Relaxed structures from a DFT study of an O vacancy near the interface of amorphous Al2O3 on amorphous InGa3Zn2O8

They can include metastable forms and reference structures, such as a clean host or a free molecule. Learned potentials proposed many of the starting structures, and made any amorphous part.

A periodic cell (Al52Ga30In10O157Zn20, charge +2), relaxed in r2SCAN:
269
Lattice="11 0 0 0 11 0 0 0 25.3497" pbc="T T T"
O 7.814 9.348 0.243
Ga 8.385 3.844 0.278
O 0.241 9.946 0.271
In 2.499 3.963 0.436
Zn 7.151 0.201 0.546
Zn 3.579 0.861 0.529
Ga 5.54 5.116 0.935
O 6.014 7.061 0.881
Ga 9.557 9.113 0.925
O 3.701 5.556 1.13
Ga 3.174 7.36 1.11
O 5.787 3.085 1.222
O 8.887 5.438 1.223
In 10.867 6.191 1.179
O 1.372 7.779 1.264
O 3.274 10.241 1.488
O 2.983 2.351 1.689
O 9.023 2.801 1.678
Zn 10.966 2.917 1.725
O 0.374 1.003 1.753
Zn 1.457 9.921 1.866
O 6.043 0.19 2.225
O 8.941 10.524 2.165
O 0.799 4.559 2.345
O 9.819 7.787 2.355
O 4.08 8.082 2.612
Ga 5.984 2.007 2.661
Ga 5.694 7.245 2.739
O 5.915 5.394 2.811
Zn 8.356 6.323 2.942
Ga 4.256 10.036 2.993
Ga 10.241 0.421 3.103
Zn 8.671 3.533 3.386
Ga 2.844 1.955 3.458
O 7.224 7.853 3.47
In 7.374 9.916 3.471
O 0.401 9.89 3.563
O 4.631 2.487 3.921
Ga 10.79 8.116 3.904
O 3.018 0.173 3.986
O 7.229 2.269 3.992
Zn 4.745 4.558 4.005
Ga 1.325 4.853 4.079
O 1.121 6.846 4.054
O 9.941 1.81 4.295
O 8.679 5.095 4.422
O 5.468 9.872 4.373
O 1.71 2.828 4.559
O 3.09 5.111 4.83
Zn 1.603 10.592 4.988
O 8.63 10.597 5.001
Ga 8.273 1.41 5.322
Zn 2.52 7.086 5.356
O 4.369 7.53 5.407
O 9.986 7.963 5.531
Ga 5.5 2.377 5.633
O 5.862 4.226 5.69
Zn 10.727 2.868 5.82
O 0.531 4.671 5.791
Ga 5.141 9.055 6.007
O 6.654 1.114 6.318
In 7.761 4.904 6.367
Zn 4.781 5.95 6.399
In 2.45 3.8 6.55
Zn 10.685 6.312 6.454
O 0.68 10.311 6.532
O 8.823 2.753 6.555
In 8.921 9.348 6.667
O 4.015 2.373 6.762
O 6.825 9.045 6.996
O 1.482 7.159 7.086
O 4.537 10.406 7.111
O 0.965 2.419 7.438
O 9.22 5.755 7.492
O 6.246 6.13 7.601
Ga 0.849 8.771 7.635
Zn 1.542 0.544 7.78
O 3.618 5.113 7.765
Ga 6.354 10.762 7.769
O 8.528 10.982 8.173
O 4.101 8.057 8.31
O 10.114 8.678 8.302
Ga 4.416 1.921 8.494
In 8.018 2.2 8.492
O 7.122 4.061 8.754
Zn 2.852 6.662 8.79
O 1.856 9.644 8.843
Ga 3.788 9.801 8.836
O 6.104 1.303 8.851
Ga 5.393 4.816 8.87
O 3.164 0.712 8.974
In 6.079 7.764 8.972
Ga 0.333 2.745 9.185
Zn 8.794 5.141 9.261
O 9.616 3.244 9.531
O 5.728 9.86 9.519
O 0.145 0.877 9.65
O 4.463 3.324 9.667
O 1.577 3.958 9.811
Ga 9.503 10.939 9.827
O 7.82 7.319 9.947
Ga 9.551 7.893 9.871
O 4.979 6.164 10.078
Zn 1.801 0.06 10.379
O 10.062 6.222 10.385
O 1.998 6.935 10.549
O 8.215 1.074 10.587
Zn 6.328 0.343 10.677
Ga 3.046 3.354 10.827
O 9.843 9.461 10.924
O 3.064 9.784 11.148
In 0.726 5.377 11.224
O 2.397 1.736 11.465
In 9.18 2.625 11.71
Zn 7.916 6.348 11.745
Ga 2.238 8.281 11.818
Ga 4.534 6.283 11.854
O 5.279 1.077 12.095
O 0.018 3.529 12.097
O 8.196 4.476 12.11
O 3.495 4.66 12.07
O 6.149 6.945 12.418
Zn 3.653 0.163 12.456
O 10.284 1.03 12.792
Ga 1.051 1.554 12.775
Ga 9.91 9.14 12.824
O 3.525 7.476 12.916
O 8.557 7.878 12.942
O 0.683 8.358 12.945
O 0.667 5.67 13.3
O 1.966 0.017 13.418
Ga 6.184 1.903 13.431
O 8.035 2.134 13.614
Ga 6.805 8.276 13.557
O 5.988 3.717 13.654
Zn 4.083 4.091 13.786
Al 7.836 4.124 13.815
O 6.608 10.073 13.757
Al 0.194 4.085 13.892
O 1.413 2.782 14.027
Al 0.742 7.107 14.257
O 9.741 10.034 14.428
Ga 9.458 0.944 14.577
O 9.544 4.045 14.583
O 7.519 5.636 14.778
Al 3.78 7.527 14.771
O 4.227 5.725 14.973
O 3.426 9.325 15.048
O 5.545 1.39 15.133
O 5.791 7.641 15.075
Al 2.048 10.482 15.082
O 2.136 6.858 15.248
O 10.373 7.306 15.316
Al 6.507 10.867 15.303
O 3.329 3.453 15.528
Al 5.896 5.815 15.607
Al 8.816 6.51 15.707
Al 1.541 2.527 15.804
O 0.868 4.326 15.811
Al 2.565 5.177 15.842
O 8.098 0.392 15.906
O 10.576 1.927 15.862
Al 9.993 9.013 15.945
O 2.349 0.954 16.004
O 0.741 9.661 15.998
O 8.299 8.23 16.06
Al 4.838 2.725 16.178
Al 9.846 3.58 16.369
O 5.863 4.157 16.47
O 5.79 9.829 16.505
Al 6.633 8.233 16.725
Al 4.123 9.377 16.696
O 9.054 5.21 16.927
O 8.157 2.901 16.955
O 4.13 7.67 17.01
O 6.738 6.397 17.174
Al 7.377 4.459 17.358
Al 8.053 1.237 17.467
O 2.659 5.331 17.591
O 2.993 10.212 17.639
O 4.395 1.973 17.666
O 1.647 2.591 17.735
Al 1.235 9.639 17.726
Al 2.78 1.038 17.887
Al 2.965 7.002 18.146
O 10.277 9.14 18.055
O 10.427 3.496 18.171
O 1.499 7.982 18.224
O 6.624 0.655 18.331
Al 1.301 4.355 18.343
O 6.946 8.576 18.448
O 1.008 0.229 18.539
O 9.456 0.834 18.468
Al 0.022 1.821 18.497
O 0.231 5.75 18.604
Al 9.563 5.087 18.935
Al 7.349 6.874 18.922
Al 10.857 7.465 18.938
O 7.597 4.819 19.083
O 9.098 6.899 19.071
Al 5.222 1.599 19.213
Al 9.541 10.255 19.312
Al 6.476 10.103 19.353
O 3.484 0.962 19.664
O 4.848 9.373 19.696
O 3.566 6.82 19.782
O 6.03 2.969 20.134
O 2.001 4.251 20.065
O 6.089 6.503 20.131
O 0.58 1.91 20.206
O 8.049 10.079 20.22
Al 1.096 0.155 20.425
Al 6.26 4.75 20.524
O 5.814 0.514 20.635
O 2.225 9.743 20.598
O 9.868 4.718 20.663
O 0.283 7.525 20.667
Al 5.004 7.861 20.685
O 10.548 10.324 20.726
Al 3.883 10.511 20.661
Al 3.039 5.514 20.823
Al 1.397 3.032 21.228
Al 6.649 1.883 21.472
O 4.478 4.68 21.462
Al 0.133 5.845 21.491
Al 1.824 8.153 21.535
O 6.3 8.632 21.735
O 1.874 6.239 21.924
Al 7.709 9.58 21.884
O 8.334 2.346 21.99
O 7.288 4.877 22.04
O 3.679 8.127 21.951
Al 8.984 4.203 22.146
O 1.099 0.425 22.22
O 2.791 2.472 22.239
O 0.468 3.936 22.388
Al 10.728 10.2 22.546
O 4.002 10.92 22.485
Al 4.213 3.424 22.686
O 9.206 9.071 22.695
O 9.927 6.029 22.775
O 7.206 0.065 22.897
O 5.71 2.492 22.855
Al 2.562 0.841 22.991
O 0.902 8.853 23.039
Al 8.519 1.338 23.468
Al 6.679 5.721 23.472
Al 9.359 7.482 23.496
Al 5.469 10.709 23.481
Al 4.238 7.87 23.572
O 5.133 6.406 23.696
O 10.05 0.505 23.842
O 9.31 3.805 23.973
O 7.707 7.076 23.982
Al 0.076 4.011 24.062
O 5.407 9.099 24.252
O 4.104 3.47 24.468
O 2.112 0.635 24.642
Al 5.817 2.598 24.743
O 2.884 7.99 24.704
O 6.696 4.492 24.837
Al 1.074 8.441 24.791
O 5.276 0.813 24.886
O 7.609 1.902 24.896
O 0.965 5.217 24.993
O 10.302 7.736 24.989
Al 6.691 8.114 25.001
O 0.538 2.661 25.122
Al 0.406 0.81 25.186

A periodic cell (Al52Ga30In10O157Zn20, charge +2), relaxed in r2SCAN:
269
Lattice="11 0 0 0 11 0 0 0 25.3497" pbc="T T T"
Ga 8.422 4.022 0.237
In 2.474 3.92 0.314
O 7.844 9.336 0.264
O 0.339 10.045 0.293
Zn 7.192 0.199 0.526
Zn 3.587 0.874 0.544
O 5.934 7.081 0.811
Ga 5.495 5.051 0.93
Ga 9.625 9.202 0.931
Ga 3.251 7.336 0.988
O 3.679 5.519 1.061
O 8.941 5.615 1.149
O 5.758 3.071 1.186
In 10.939 6.32 1.22
O 1.476 7.855 1.248
O 3.391 10.135 1.348
O 8.969 2.956 1.625
Zn 10.911 3.07 1.627
O 0.351 1.176 1.669
O 2.968 2.388 1.685
Zn 1.567 9.958 1.893
O 8.971 10.641 2.094
O 6.043 0.207 2.172
O 0.683 4.653 2.436
O 9.909 7.92 2.42
Ga 5.995 2.028 2.641
O 4.059 7.96 2.639
Ga 5.776 7.233 2.67
O 5.914 5.387 2.776
Ga 4.364 10.143 2.881
Ga 10.285 0.542 3.026
Zn 8.475 6.379 2.951
Ga 2.886 1.969 3.448
Zn 8.664 3.552 3.413
O 7.288 7.895 3.365
In 7.46 9.955 3.406
O 0.455 10.079 3.555
O 3.069 0.128 3.799
O 7.277 2.204 3.924
O 4.656 2.471 3.919
O 1.208 7.051 4.006
Ga 10.852 8.337 3.977
Zn 4.869 4.588 4.134
Ga 1.233 5.158 4.08
O 9.921 1.89 4.23
Zn 3.062 7.215 4.239
O 5.551 9.882 4.264
O 8.648 5.141 4.418
O 3.044 5.037 4.617
O 1.736 2.22 4.85
Zn 1.586 0.097 5.002
O 8.695 10.593 4.965
Ga 8.289 1.398 5.304
O 4.558 7.53 5.307
Ga 5.499 2.297 5.643
O 10.098 8.004 5.591
O 5.919 4.091 5.694
O 0.555 4.626 5.705
Zn 10.749 2.813 5.816
Ga 5.269 9.1 5.886
O 6.661 1.026 6.269
In 7.656 4.968 6.371
In 2.466 3.761 6.471
O 0.746 10.352 6.506
O 8.856 2.689 6.554
Zn 10.73 6.268 6.561
In 8.941 9.37 6.662
O 4.022 2.339 6.77
Zn 4.359 6.443 6.798
O 6.863 9.026 6.951
O 4.562 10.336 7.049
O 1.332 7.072 7.335
O 0.957 2.465 7.482
O 9.161 5.771 7.458
O 6.117 6.128 7.58
Ga 0.833 8.787 7.574
Zn 1.513 0.572 7.795
O 3.502 5.07 7.799
Ga 6.383 10.725 7.765
O 8.484 10.983 8.156
O 4.053 7.925 8.296
O 10.102 8.82 8.356
Ga 4.404 1.888 8.502
In 8.015 2.195 8.477
O 7.102 4.058 8.688
Ga 3.77 9.731 8.709
O 6.098 1.268 8.833
Ga 5.345 4.783 8.828
Zn 2.587 6.648 8.833
O 1.874 9.572 8.839
O 3.17 0.648 8.939
In 6.06 7.705 9.042
Ga 0.318 2.746 9.215
Zn 8.782 5.137 9.24
O 9.592 3.237 9.547
O 5.691 9.802 9.476
O 0.144 0.85 9.633
O 4.446 3.293 9.665
Ga 9.508 10.886 9.791
O 1.558 3.95 9.863
O 7.845 7.264 9.942
Ga 9.571 7.882 9.86
O 5.022 6.098 10.107
O 10.12 6.207 10.299
Zn 1.811 10.998 10.353
O 8.213 1.028 10.57
Zn 6.313 0.311 10.653
O 2.045 6.875 10.68
Ga 3.037 3.33 10.839
O 9.822 9.435 10.948
O 3.034 9.754 11.203
In 0.7 5.349 11.265
O 2.385 1.7 11.456
In 9.156 2.581 11.709
Zn 7.87 6.319 11.754
Ga 4.486 6.266 11.854
Ga 2.23 8.271 11.897
O 5.276 1.038 12.087
O 10.986 3.495 12.113
O 8.191 4.455 12.12
O 3.49 4.623 12.09
O 6.114 6.951 12.404
Zn 3.637 0.143 12.464
O 10.274 1.004 12.806
Ga 1.041 1.524 12.775
Ga 9.886 9.109 12.835
O 3.522 7.449 12.972
O 8.538 7.84 12.959
O 0.659 8.33 12.988
O 0.636 5.635 13.335
O 1.952 0.001 13.441
Ga 6.173 1.866 13.429
O 8.022 2.1 13.613
Ga 6.782 8.251 13.562
O 5.983 3.681 13.669
Zn 4.084 4.067 13.8
Al 7.827 4.09 13.823
O 6.598 10.047 13.77
Al 0.166 4.043 13.902
O 1.394 2.752 14.037
Al 0.725 7.072 14.285
O 9.725 10.006 14.439
Ga 9.451 0.919 14.586
O 9.525 4.005 14.6
O 7.509 5.602 14.791
Al 3.771 7.496 14.819
O 4.219 5.69 15.002
O 5.533 1.36 15.136
O 5.791 7.607 15.091
O 3.407 9.304 15.065
Al 2.027 10.453 15.098
O 2.119 6.819 15.272
O 10.361 7.276 15.343
Al 6.498 10.842 15.314
O 3.314 3.419 15.537
Al 5.89 5.778 15.622
Al 8.803 6.482 15.721
Al 1.518 2.49 15.814
O 0.841 4.287 15.838
Al 2.549 5.135 15.846
O 8.091 0.366 15.915
O 10.569 1.899 15.885
Al 9.979 8.985 15.947
O 2.331 0.922 16.022
O 0.72 9.634 16.022
O 8.292 8.205 16.076
Al 4.828 2.695 16.183
Al 9.849 3.564 16.387
O 5.858 4.12 16.491
O 5.778 9.803 16.516
Al 6.625 8.207 16.726
Al 4.109 9.363 16.709
O 9.058 5.189 16.941
O 8.162 2.874 16.959
O 4.108 7.646 16.986
O 6.739 6.363 17.186
Al 7.385 4.427 17.364
Al 8.05 1.214 17.473
O 2.636 5.306 17.591
O 4.377 1.931 17.664
O 1.63 2.564 17.746
O 2.968 10.177 17.656
Al 1.211 9.608 17.752
Al 2.758 1.005 17.893
Al 2.95 6.976 18.128
O 10.276 9.114 18.1
O 10.412 3.482 18.213
O 1.48 7.944 18.245
O 6.621 0.626 18.334
Al 1.299 4.327 18.357
O 6.948 8.544 18.45
O 9.45 0.823 18.483
Al 0.015 1.806 18.512
O 0.993 0.212 18.554
O 0.232 5.709 18.711
Al 7.353 6.85 18.918
Al 9.554 5.054 18.999
Al 10.847 7.438 18.986
O 7.613 4.757 19.096
O 9.093 6.863 19.098
Al 5.203 1.551 19.203
Al 9.55 10.25 19.33
Al 6.477 10.067 19.35
O 3.466 0.922 19.671
O 3.604 6.793 19.738
O 4.84 9.344 19.656
O 2.057 4.215 20.042
O 6.028 2.909 20.124
O 6.093 6.452 20.104
O 0.582 1.914 20.223
O 8.052 10.063 20.218
Al 1.106 0.157 20.433
Al 6.242 4.704 20.498
O 5.788 0.451 20.624
Al 5.016 7.826 20.631
O 2.205 9.721 20.587
O 0.252 7.514 20.72
O 10.547 10.344 20.748
Al 3.875 10.455 20.658
O 9.809 4.745 20.78
Al 3.074 5.495 20.78
Al 1.451 3.023 21.222
Al 6.625 1.801 21.448
O 4.506 4.652 21.42
Al 0.191 5.815 21.54
Al 1.829 8.147 21.538
O 6.336 8.562 21.67
O 8.325 2.24 21.948
O 1.946 6.263 21.874
O 3.709 8.16 21.896
Al 7.726 9.521 21.87
O 7.266 4.819 22.023
Al 8.862 3.995 22.085
O 1.127 0.427 22.227
O 2.849 2.45 22.199
O 0.606 4.015 22.363
O 4.003 10.89 22.488
Al 10.75 10.209 22.553
Al 4.254 3.409 22.654
O 9.231 9.055 22.7
O 5.737 2.457 22.836
O 7.203 0.015 22.87
Al 2.594 0.855 22.983
O 10.275 6.074 23.035
O 0.932 8.879 23.048
Al 6.708 5.719 23.444
Al 8.503 1.258 23.46
Al 4.294 7.877 23.5
Al 5.47 10.706 23.482
O 5.163 6.401 23.612
Al 9.455 7.499 23.551
O 10.065 0.508 23.836
O 9.274 3.869 23.883
Al 0.024 4.345 23.964
O 7.774 7.054 23.956
O 5.471 9.082 24.199
O 4.144 3.477 24.428
O 2.131 0.791 24.639
O 2.935 8.007 24.628
Al 5.846 2.57 24.724
O 6.711 4.513 24.834
Al 1.137 8.524 24.802
O 5.266 0.807 24.87
O 7.612 1.859 24.859
O 0.503 2.846 25.029
O 1.021 5.341 25.048
O 10.345 7.86 25.049
Al 6.744 8.106 24.977
Al 0.419 0.942 25.156

A periodic cell (Al52Ga30In10O157Zn20), relaxed in r2SCAN:
269
Lattice="11 0 0 0 11 0 0 0 25.3497" pbc="T T T"
Ga 8.359 3.918 0.244
O 7.79 9.39 0.3
O 0.288 9.922 0.333
In 2.478 3.901 0.438
Zn 7.133 0.237 0.59
Zn 3.557 0.774 0.577
O 5.592 7.178 0.771
Ga 5.517 5.225 0.986
Ga 3.387 7.322 1.035
Ga 9.558 9.141 0.981
O 3.659 5.45 1.149
O 5.758 3.148 1.208
O 8.901 5.502 1.152
O 1.479 7.729 1.216
In 10.936 6.205 1.253
O 3.372 10.103 1.52
O 9.003 2.863 1.614
O 2.976 2.29 1.695
Zn 10.934 2.885 1.74
O 0.374 1.005 1.794
Zn 1.541 9.688 1.929
O 8.99 10.535 2.247
O 6.019 0.265 2.317
O 0.77 4.506 2.358
O 9.846 7.809 2.363
Ga 5.99 2.113 2.655
O 5.961 5.486 2.82
Zn 8.278 6.398 2.796
O 3.871 7.84 2.79
Ga 4.316 10.266 3.049
O 7.216 7.974 3.089
Ga 10.358 0.355 3.211
Zn 8.689 3.681 3.282
Ga 5.559 7.291 3.31
Ga 2.794 1.972 3.48
In 7.363 9.952 3.545
O 0.494 9.821 3.627
O 7.311 2.398 3.872
O 4.615 2.557 3.893
O 0.989 6.784 3.928
O 3.019 0.236 4.014
Zn 4.72 4.619 3.971
Ga 10.718 8.108 3.975
Ga 1.298 4.879 4.095
O 10.018 1.843 4.302
O 8.687 5.231 4.324
Zn 2.766 7.384 4.444
O 5.409 9.684 4.376
O 1.779 2.953 4.595
O 3.082 5.302 4.739
Zn 2.058 9.814 5.016
O 8.665 10.677 5.006
Ga 8.297 1.521 5.204
O 5.142 7.212 5.151
Ga 5.406 2.445 5.61
O 10.032 8.033 5.649
O 5.873 4.228 5.657
O 0.503 4.703 5.817
Zn 10.706 2.901 5.857
Ga 4.343 8.81 5.86
O 6.584 1.108 6.025
In 7.793 4.972 6.238
Zn 4.787 5.903 6.445
O 8.723 2.852 6.489
In 2.419 3.921 6.558
Zn 10.754 6.352 6.606
O 0.95 10.251 6.566
O 3.958 2.378 6.77
In 9.119 9.565 6.752
O 4.442 10.392 6.943
O 7.112 9.192 7.261
Ga 6.219 10.776 7.282
Zn 1.816 0.683 7.437
O 0.972 2.447 7.431
O 9.197 5.74 7.483
O 1.364 7.044 7.46
O 6.332 6.001 7.641
Ga 0.955 8.775 7.742
O 3.665 5.075 7.78
O 4.218 8.002 7.764
O 8.996 0.283 8.079
Ga 4.452 1.907 8.491
In 8.056 2.18 8.478
O 10.208 8.865 8.45
O 6.128 1.119 8.633
Zn 2.896 6.711 8.721
Ga 3.862 9.72 8.682
In 6.205 7.815 8.759
O 3.152 0.699 8.878
Ga 5.478 4.819 8.945
O 2.077 9.391 9.019
O 7.152 3.976 9.055
Ga 0.4 2.676 9.221
Zn 8.83 5.102 9.247
O 9.674 3.204 9.507
O 5.476 9.673 9.629
O 4.541 3.278 9.688
O 1.644 3.931 9.795
Ga 9.63 10.945 9.814
O 0.247 0.904 9.876
Ga 9.565 7.905 9.886
O 4.91 6.29 9.958
O 7.834 7.326 9.952
O 10.138 6.231 10.323
Zn 1.893 10.992 10.309
Zn 6.296 0.207 10.546
O 8.194 0.991 10.545
O 2.212 6.904 10.663
Ga 3.102 3.347 10.828
O 9.819 9.463 10.981
In 0.805 5.398 11.157
O 3.01 9.838 11.353
O 2.48 1.767 11.535
In 9.141 2.586 11.64
Zn 7.838 6.327 11.709
Ga 4.416 6.386 11.743
Ga 2.225 8.319 11.905
O 5.332 1.037 12.026
O 0.002 3.526 11.979
O 3.527 4.686 12.038
O 8.235 4.478 12.125
O 6.077 6.914 12.389
Zn 3.663 0.227 12.512
O 10.282 1.095 12.826
Ga 1.067 1.573 12.774
Ga 9.862 9.1 12.84
O 3.508 7.486 12.992
O 8.509 7.835 12.958
O 0.646 8.332 12.986
O 0.644 5.645 13.277
Ga 6.184 1.884 13.377
O 1.952 0.092 13.501
Ga 6.743 8.244 13.522
O 8.027 2.135 13.605
O 5.99 3.698 13.639
Al 0.076 4.057 13.7
Al 7.83 4.104 13.81
Zn 4.112 4.156 13.765
O 6.585 10.041 13.756
O 1.298 2.845 14.064
Al 0.723 7.062 14.265
O 9.725 10.027 14.428
Ga 9.455 0.95 14.578
O 9.554 4.04 14.589
O 7.511 5.615 14.78
Al 3.759 7.515 14.821
O 4.221 5.717 15.021
O 5.524 1.375 15.091
O 5.786 7.626 15.083
O 3.384 9.319 15.087
Al 2.022 10.493 15.127
O 2.107 6.807 15.27
O 10.355 7.29 15.32
Al 6.491 10.856 15.286
O 3.313 3.441 15.498
Al 5.896 5.8 15.616
Al 8.794 6.502 15.716
Al 1.483 2.52 15.834
O 8.081 0.385 15.896
O 10.561 1.91 15.896
Al 2.572 5.143 15.882
Al 9.979 9.004 15.938
O 2.329 0.967 16.04
O 0.708 9.671 16.036
O 0.877 4.292 16.094
O 8.295 8.224 16.084
Al 4.821 2.706 16.153
Al 9.875 3.586 16.388
O 5.86 4.131 16.463
O 5.772 9.826 16.5
Al 6.619 8.23 16.724
Al 4.104 9.388 16.721
O 8.158 2.882 16.948
O 9.04 5.197 16.925
O 4.113 7.676 17.012
O 6.73 6.386 17.172
Al 7.375 4.429 17.357
Al 8.047 1.221 17.466
O 2.706 5.329 17.626
O 4.397 1.962 17.656
O 2.962 10.216 17.657
O 1.628 2.546 17.799
Al 1.207 9.636 17.767
Al 2.768 1.043 17.915
O 10.266 9.122 18.099
O 10.385 3.477 18.215
Al 1.253 4.361 18.236
Al 2.958 7.002 18.159
O 1.489 7.974 18.239
O 6.619 0.632 18.331
O 9.439 0.819 18.484
Al 0.005 1.815 18.541
O 6.92 8.56 18.452
O 0.971 0.21 18.594
O 0.195 5.755 18.569
Al 7.327 6.855 18.924
Al 9.548 5.076 18.956
Al 10.835 7.453 18.952
O 7.586 4.797 19.081
O 9.072 6.886 19.092
Al 5.226 1.578 19.211
Al 9.533 10.247 19.34
Al 6.461 10.083 19.374
O 3.495 0.955 19.668
O 4.817 9.368 19.678
O 3.547 6.827 19.796
O 1.934 4.271 20.037
O 6.048 2.934 20.136
O 6.052 6.469 20.106
O 8.037 10.068 20.229
O 0.532 1.898 20.259
Al 1.046 0.151 20.476
Al 6.228 4.724 20.526
O 5.812 0.486 20.635
O 2.187 9.755 20.605
O 9.856 4.725 20.687
O 0.269 7.513 20.679
Al 4.985 7.846 20.667
Al 3.857 10.492 20.672
Al 3.003 5.497 20.799
O 10.507 10.313 20.778
Al 1.362 3.065 21.216
O 4.438 4.615 21.39
Al 6.652 1.846 21.485
Al 0.116 5.849 21.541
Al 1.808 8.157 21.547
O 6.314 8.596 21.671
O 1.876 6.25 21.931
O 3.665 8.205 21.917
Al 7.691 9.57 21.896
O 8.328 2.345 22.002
O 7.262 4.885 22.045
O 2.745 2.466 22.223
Al 8.952 4.215 22.156
O 1.065 0.402 22.269
O 0.472 3.98 22.406
O 3.985 10.955 22.489
Al 10.698 10.18 22.601
Al 4.188 3.4 22.66
O 9.17 9.062 22.74
O 9.865 6.054 22.792
O 7.189 0.085 22.88
O 5.689 2.469 22.85
Al 2.533 0.849 23.012
O 0.887 8.834 23.059
Al 8.516 1.353 23.497
Al 6.641 5.764 23.463
O 5.062 6.373 23.476
Al 4.257 7.888 23.518
Al 5.453 10.764 23.49
Al 9.309 7.484 23.577
O 10.023 0.478 23.901
O 9.302 3.783 23.957
Al 0.069 3.983 24.085
O 7.639 7.11 24.074
O 5.426 9.13 24.182
O 4.065 3.43 24.433
O 2.12 0.6 24.667
O 2.924 7.99 24.661
Al 5.772 2.625 24.756
O 6.663 4.56 24.843
Al 1.103 8.409 24.811
O 5.263 0.817 24.928
O 7.566 1.918 24.896
O 0.938 5.189 25.015
O 10.299 7.751 25.027
O 0.545 2.621 25.117
Al 6.622 8.175 25.099
Al 0.422 0.768 25.261
